Relaxed structures from a DFT study of N on O's site in amorphous InGaZnO4 of low density (4.75 g/cm³)

They can include metastable forms and reference structures, such as a clean host or a free molecule. Learned potentials proposed many of the starting structures, and made any amorphous part.

A periodic cell (Ga24In24NO95Zn24, net moment 1 μB), relaxed in HSE06:
168
Lattice="13.9776 0 0 0 13.9776 0 0 0 13.9776" pbc="T T T"
O 1.95 1.539 0.093
In 5.838 4.051 0.134
O 13.181 0.299 0.239
O 12.847 3.034 0.24
In 0.599 4.409 0.205
O 13.397 10.377 0.181
O 10.549 12.619 0.17
Zn 3.645 0.404 0.416
O 2.351 5.729 0.548
O 10.745 5.378 0.741
O 8.886 7.413 1.02
Ga 10.742 7.728 0.95
O 10.392 9.593 0.988
Ga 8.915 5.58 1.055
In 11.701 11.099 1.103
O 7.707 11.447 1.199
In 5.298 7.5 1.371
In 0.823 12.137 1.411
Ga 12.876 1.627 1.518
Zn 10.906 3.623 1.486
O 6.41 9.168 1.597
In 8.475 9.438 1.647
O 3.405 8.366 1.672
Ga 2.079 7.054 1.756
O 0.351 7.719 1.891
O 4.405 11.432 1.866
O 2.281 13.498 1.918
O 4.712 0.732 1.979
Zn 1.85 1.397 2.141
Ga 6.145 10.98 2.084
O 5.789 3.596 2.163
O 0.276 4.681 2.27
O 1.523 10.451 2.299
O 12.917 12.354 2.271
Ga 3.276 10.08 2.485
O 2.901 2.963 2.569
O 11.482 7.309 2.583
O 11.581 2.334 2.659
O 0.11 1.575 2.849
O 8.679 4.865 2.768
Ga 4.671 2.317 2.893
Zn 3.915 13.178 2.923
O 5.548 6.361 3.064
In 13.084 6.155 3.171
Ga 1.882 4.264 3.345
Zn 6.786 4.774 3.335
O 2.372 6.143 3.341
Zn 0.258 9.303 3.251
O 12.375 9.966 3.448
O 9.117 9.525 3.627
O 6.406 10.967 3.933
Ga 12.534 11.741 3.978
Ga 4.055 6.086 4.152
O 3.742 9.912 4.229
In 13.055 2.769 4.258
In 11.039 8.514 4.264
O 11.958 4.641 4.476
In 9.855 4.926 4.486
O 11.005 12.569 4.577
O 5.015 2.054 4.667
O 0.837 3.792 4.77
Ga 7.839 10.183 4.763
O 3.986 13.044 4.784
O 3.524 4.521 4.936
O 12.903 7.179 5.008
O 1.011 9.245 5.044
O 9.977 6.854 5.147
O 6.593 5.167 5.286
Zn 6.268 7.165 5.345
O 4.394 7.321 5.397
Zn 2.972 8.623 5.386
In 4.783 11.243 5.365
O 13.5 12.221 5.448
Zn 5.08 3.65 5.709
Zn 12.053 13.742 5.691
Zn 4.671 0.513 5.806
O 9.098 3.543 5.789
O 7.353 8.676 5.779
O 12.637 1.573 5.884
Zn 10.294 11.438 5.937
O 8.364 11.575 5.86
Zn 1.966 4.547 6.128
O 10.57 9.465 6.13
Zn 12.396 5.599 6.232
Zn 0.475 10.803 6.246
O 7.432 0.826 6.291
Zn 9.164 1.734 6.419
In 0.336 7.787 6.473
In 9.072 7.966 6.655
Ga 7.502 12.973 6.651
O 5.766 12.45 6.779
O 0.34 5.663 6.937
In 7.579 4.398 7.03
O 10.475 0.471 7.136
O 2.284 8.055 7.124
O 4.37 10.18 7.309
O 13.428 9.336 7.535
O 5.688 3.561 7.558
O 8.428 6.165 7.631
O 4.618 1.1 7.675
O 1.719 11.088 7.759
O 10.761 11.707 7.834
In 12.182 1.657 7.9
O 2.477 4.233 7.947
O 11.54 5.462 7.956
Ga 2.815 9.523 8.037
In 6.676 1.387 8.248
In 11.431 9.699 8.172
Zn 4.94 11.715 8.313
O 8.207 2.849 8.408
Ga 9.824 13.191 8.429
O 8.007 13.308 8.403
Zn 3.974 3.149 8.458
Ga 0.793 4.671 8.481
O 10.127 8.069 8.501
O 2.15 0.097 8.642
O 13.863 3.018 8.703
Ga 9.982 6.215 8.655
O 13.179 0.208 8.98
Ga 2.053 12.324 9.13
N 11.046 2.768 9.24
Ga 3.961 0.479 9.35
Zn 0.306 10.035 9.278
In 0.89 1.385 9.575
O 3.893 12.52 9.616
O 2.146 9.331 9.721
Ga 9.314 3.326 9.81
In 12.152 4.481 9.821
O 12.434 10.459 9.821
O 0.012 5.512 9.91
O 3.189 2.143 9.995
In 12.399 12.545 9.995
O 5.773 0.834 10.054
O 9.807 5.101 10.075
O 10.445 13.415 10.11
O 0.73 11.835 10.299
Zn 2.229 8.258 11.227
O 8.807 2.443 11.326
Zn 9.506 0.507 11.42
O 1.073 1.147 11.579
Zn 0.971 5.611 11.557
O 2.74 6.537 11.69
O 11.865 4.245 11.887
In 6.237 0.778 12.073
In 2.882 2.369 12.149
O 12.643 12.423 12.056
O 11.305 1.048 12.195
O 0.892 9.115 12.306
In 0.295 11.115 12.271
O 1.521 3.961 12.417
O 8.024 13.725 12.498
O 4.256 0.718 12.626
Ga 11.567 2.729 12.844
O 4.216 3.899 12.831
Zn 11.874 5.78 13.047
Ga 8.466 3.053 13.068
Ga 3.498 5.588 13.064
Ga 0.827 0.363 13.176
O 13.849 6.144 13.182
Ga 11.783 13.561 13.166
O 6.8 2.351 13.295
O 11.715 7.683 13.409
O 1.293 12.564 13.399
O 7.881 4.695 13.816
In 13.691 8.249 13.776
O 10.038 2.75 13.926
O 5.139 6.14 13.872
Zn 8.582 12.646 13.962

A periodic cell (Ga24In24NO95Zn24, charge -1), relaxed in r2SCAN:
168
Lattice="13.9776 0 0 0 13.9776 0 0 0 13.9776" pbc="T T T"
In 5.891 4.042 0.036
O 1.835 1.607 0.136
Zn 8.551 12.594 0.078
In 0.652 4.363 0.248
O 13.374 10.389 0.202
O 10.53 12.619 0.228
O 13.167 0.232 0.287
O 12.902 3.018 0.325
Zn 3.548 0.412 0.458
O 2.394 5.733 0.589
O 10.775 5.328 0.751
Ga 10.725 7.729 0.92
Ga 8.932 5.529 1.017
O 8.877 7.371 0.994
O 10.371 9.583 0.973
In 11.687 11.095 1.183
In 5.259 7.495 1.311
O 7.769 11.416 1.403
In 0.812 12.23 1.431
Zn 10.893 3.581 1.515
Ga 12.87 1.562 1.561
O 6.377 9.157 1.586
Ga 2.059 7.095 1.748
O 3.386 8.414 1.699
In 8.457 9.39 1.67
O 0.322 7.743 1.888
O 4.419 11.477 1.904
O 4.714 0.796 1.957
O 2.325 13.541 1.977
O 5.8 3.645 2.081
Ga 6.144 10.964 2.136
Zn 1.84 1.45 2.177
O 0.29 4.653 2.309
O 1.495 10.489 2.26
O 12.916 12.409 2.313
O 11.476 7.31 2.547
Ga 3.253 10.146 2.497
O 2.899 3.011 2.58
O 11.559 2.285 2.682
O 8.658 4.829 2.735
Ga 4.691 2.388 2.849
O 0.101 1.507 2.907
O 5.49 6.365 3.019
Zn 3.996 13.252 2.968
In 13.067 6.138 3.139
Zn 0.238 9.334 3.211
Zn 6.752 4.802 3.291
Ga 1.898 4.307 3.407
O 2.292 6.232 3.369
O 12.341 9.996 3.392
O 9.113 9.45 3.656
O 6.369 10.869 3.99
Ga 12.543 11.759 4.001
Ga 4.002 6.186 4.123
In 11.047 8.484 4.249
In 13.049 2.765 4.267
O 3.594 10.084 4.283
O 11.929 4.624 4.46
In 9.805 4.877 4.48
O 5.137 2.218 4.619
O 10.98 12.568 4.558
O 0.835 3.776 4.809
Ga 7.838 10.132 4.782
O 4.315 13.186 4.805
O 3.446 4.611 4.907
O 12.861 7.171 4.98
O 0.948 9.258 5.018
O 9.976 6.811 5.133
O 6.611 5.233 5.224
Zn 6.264 7.178 5.323
O 4.397 7.447 5.327
Zn 2.92 8.688 5.364
In 4.798 11.276 5.425
O 13.463 12.221 5.501
Zn 5.01 3.78 5.689
Zn 11.967 13.763 5.7
Zn 5.093 0.663 5.793
O 9.005 3.488 5.771
O 7.337 8.663 5.831
O 12.598 1.571 5.889
Zn 10.337 11.384 5.896
O 8.407 11.527 5.853
O 10.597 9.426 6.119
Zn 1.931 4.559 6.173
Zn 12.348 5.586 6.207
O 7.323 0.72 6.298
Zn 0.423 10.782 6.269
Zn 9.063 1.701 6.421
In 0.305 7.766 6.439
In 9.076 7.925 6.645
Ga 7.531 12.876 6.681
O 0.3 5.669 6.928
O 5.84 12.294 6.93
In 7.488 4.393 7.014
O 10.404 0.442 7.088
O 2.261 8.035 7.085
O 4.34 10.134 7.337
O 5.511 3.896 7.523
O 13.437 9.325 7.53
O 8.444 6.12 7.618
O 4.779 1.149 7.715
O 1.694 11.08 7.757
O 10.779 11.658 7.789
In 12.105 1.724 7.896
O 11.542 5.414 7.93
O 2.43 4.252 7.985
Ga 2.773 9.496 8.027
In 11.441 9.666 8.175
O 8.093 2.813 8.381
Zn 4.897 11.63 8.402
Ga 9.892 13.141 8.415
O 8.063 13.273 8.432
In 6.8 1.143 8.46
Zn 3.997 3.209 8.479
Ga 0.743 4.719 8.506
O 10.13 8.048 8.498
O 2.18 0.118 8.589
Ga 10.009 6.193 8.635
O 13.816 3.06 8.699
O 13.207 0.228 8.902
Ga 2.039 12.347 9.099
Ga 3.974 0.49 9.329
Zn 0.303 9.998 9.306
N 10.983 2.601 9.38
In 0.896 1.419 9.522
O 3.854 12.508 9.641
Ga 9.291 3.383 9.704
O 2.107 9.292 9.716
In 12.101 4.353 9.819
O 12.458 10.427 9.829
O 13.912 5.53 9.934
O 3.179 2.166 9.958
In 12.529 12.533 9.967
O 9.807 5.127 10.08
O 10.576 13.362 10.069
O 5.719 0.722 10.171
O 0.732 11.857 10.299
Zn 10.465 1.186 10.67
Zn 2.178 8.225 11.225
O 8.896 2.456 11.259
O 1.068 1.153 11.55
Zn 0.899 5.612 11.57
O 2.694 6.52 11.686
O 11.936 4.261 11.927
In 2.867 2.368 12.13
O 12.639 12.422 12.059
In 6.161 0.599 12.225
O 11.622 1.099 12.202
O 0.887 9.131 12.308
In 0.297 11.139 12.312
O 1.538 3.99 12.416
O 4.136 0.719 12.674
O 7.643 13.336 12.677
O 4.217 3.892 12.792
Ga 11.656 2.769 12.914
Ga 8.518 2.957 12.997
Ga 3.477 5.568 13.048
Zn 11.907 5.779 13.066
Ga 0.764 0.409 13.164
O 6.825 2.313 13.237
O 13.878 6.143 13.25
Ga 11.732 13.532 13.174
O 11.7 7.673 13.377
O 1.311 12.619 13.409
O 7.946 4.642 13.744
O 5.147 6.15 13.787
In 13.674 8.265 13.785
O 10.082 2.676 13.923

A periodic cell (Ga24In24NO95Zn24, charge -1), relaxed in HSE06:
168
Lattice="13.9776 0 0 0 13.9776 0 0 0 13.9776" pbc="T T T"
In 5.894 4.043 0.026
O 1.865 1.576 0.148
Zn 8.541 12.584 0.085
In 0.634 4.421 0.238
O 13.341 10.359 0.16
O 10.534 12.628 0.2
O 13.164 0.27 0.288
O 12.906 3.05 0.31
Zn 3.572 0.425 0.468
O 2.38 5.774 0.555
O 10.764 5.324 0.746
Ga 10.73 7.742 0.932
Ga 8.932 5.542 1.014
O 8.887 7.38 0.993
O 10.373 9.59 1.01
In 11.687 11.104 1.118
In 5.253 7.501 1.294
O 7.774 11.403 1.429
Zn 10.844 3.568 1.514
O 6.385 9.15 1.541
In 0.838 12.248 1.473
Ga 12.883 1.611 1.55
Ga 2.058 7.111 1.74
O 3.396 8.421 1.717
In 8.456 9.385 1.68
O 0.324 7.748 1.865
O 4.427 11.469 1.914
O 4.716 0.807 1.976
O 2.329 13.545 2.028
O 5.815 3.641 2.063
Ga 6.145 10.939 2.135
Zn 1.851 1.458 2.193
O 1.494 10.485 2.244
O 0.292 4.692 2.294
O 12.919 12.36 2.286
Ga 3.249 10.154 2.509
O 2.906 3.025 2.596
O 11.476 7.299 2.554
O 11.569 2.3 2.678
O 8.673 4.837 2.737
O 0.102 1.547 2.899
Ga 4.701 2.406 2.851
O 5.473 6.343 2.972
Zn 4.02 13.254 2.984
In 13.056 6.131 3.151
Zn 0.231 9.33 3.203
Zn 6.755 4.815 3.284
O 2.305 6.232 3.343
Ga 1.893 4.322 3.398
O 12.34 9.973 3.426
O 9.085 9.403 3.664
O 6.341 10.796 3.989
Ga 12.532 11.741 3.982
Ga 4.01 6.194 4.094
In 11.04 8.472 4.249
In 13.046 2.764 4.279
O 3.548 10.14 4.302
O 11.914 4.613 4.468
In 9.798 4.873 4.492
O 5.143 2.251 4.621
O 10.995 12.567 4.556
O 0.82 3.801 4.791
Ga 7.823 10.106 4.79
O 4.37 13.186 4.819
O 3.439 4.644 4.912
O 12.868 7.155 4.98
O 0.938 9.245 5.016
O 9.987 6.797 5.144
O 6.602 5.247 5.232
O 4.395 7.475 5.275
Zn 6.245 7.182 5.404
Zn 2.912 8.703 5.361
In 4.803 11.273 5.434
O 13.479 12.217 5.462
Zn 5 3.815 5.694
Zn 12.005 13.75 5.694
Zn 5.121 0.691 5.785
O 8.984 3.49 5.77
O 8.396 11.541 5.794
O 12.608 1.573 5.895
O 7.349 8.657 5.874
Zn 10.316 11.375 5.875
O 10.589 9.412 6.11
Zn 1.922 4.579 6.166
Zn 12.343 5.584 6.217
O 7.323 0.698 6.296
Zn 0.43 10.782 6.257
Zn 9.058 1.687 6.402
In 0.296 7.769 6.438
In 9.091 7.915 6.646
Ga 7.532 12.857 6.68
O 0.291 5.671 6.938
O 5.874 12.215 6.949
In 7.481 4.392 7.023
O 10.419 0.444 7.087
O 2.247 8.033 7.074
O 4.316 10.118 7.344
O 5.506 3.921 7.531
O 13.416 9.312 7.523
O 8.442 6.116 7.614
O 4.806 1.133 7.723
O 1.673 11.069 7.781
O 10.741 11.638 7.768
In 12.121 1.706 7.903
O 11.532 5.433 7.948
O 2.418 4.247 7.979
Ga 2.758 9.479 8.035
In 11.43 9.672 8.168
O 8.074 2.807 8.384
Zn 4.924 11.582 8.427
Ga 9.906 13.138 8.405
O 8.079 13.273 8.418
In 6.811 1.122 8.465
Zn 3.998 3.24 8.51
Ga 0.731 4.693 8.498
O 10.124 8.055 8.498
O 2.183 0.109 8.625
Ga 9.996 6.202 8.647
O 13.83 3.023 8.697
O 13.21 0.217 8.922
Ga 2.05 12.333 9.12
Ga 3.988 0.488 9.328
N 10.984 2.612 9.35
Zn 0.298 10.005 9.291
In 0.896 1.399 9.543
O 3.865 12.499 9.631
Ga 9.285 3.377 9.692
O 2.096 9.269 9.714
In 12.082 4.353 9.813
O 12.45 10.449 9.803
O 13.904 5.485 9.931
O 3.201 2.161 9.972
In 12.538 12.533 9.995
O 9.781 5.122 10.073
O 10.595 13.368 10.052
O 5.736 0.706 10.17
O 0.745 11.844 10.325
Zn 10.49 1.197 10.656
Zn 2.199 8.236 11.247
O 8.912 2.462 11.253
O 1.078 1.154 11.566
Zn 0.916 5.589 11.554
O 2.704 6.509 11.663
O 11.903 4.271 11.911
In 2.875 2.368 12.14
O 12.662 12.437 12.075
In 6.159 0.601 12.219
O 11.623 1.119 12.203
O 0.922 9.143 12.341
In 0.315 11.141 12.335
O 1.542 3.98 12.442
O 4.149 0.734 12.68
O 7.565 13.287 12.711
O 4.219 3.898 12.798
Ga 11.652 2.788 12.913
Ga 8.516 2.974 12.979
Ga 3.485 5.576 13.036
Zn 11.881 5.79 13.057
Ga 0.775 0.409 13.18
O 6.827 2.327 13.204
O 13.86 6.155 13.212
Ga 11.746 13.557 13.172
O 11.696 7.684 13.39
O 1.296 12.616 13.449
O 7.942 4.647 13.748
O 5.147 6.159 13.777
In 13.672 8.261 13.769
O 10.072 2.678 13.909
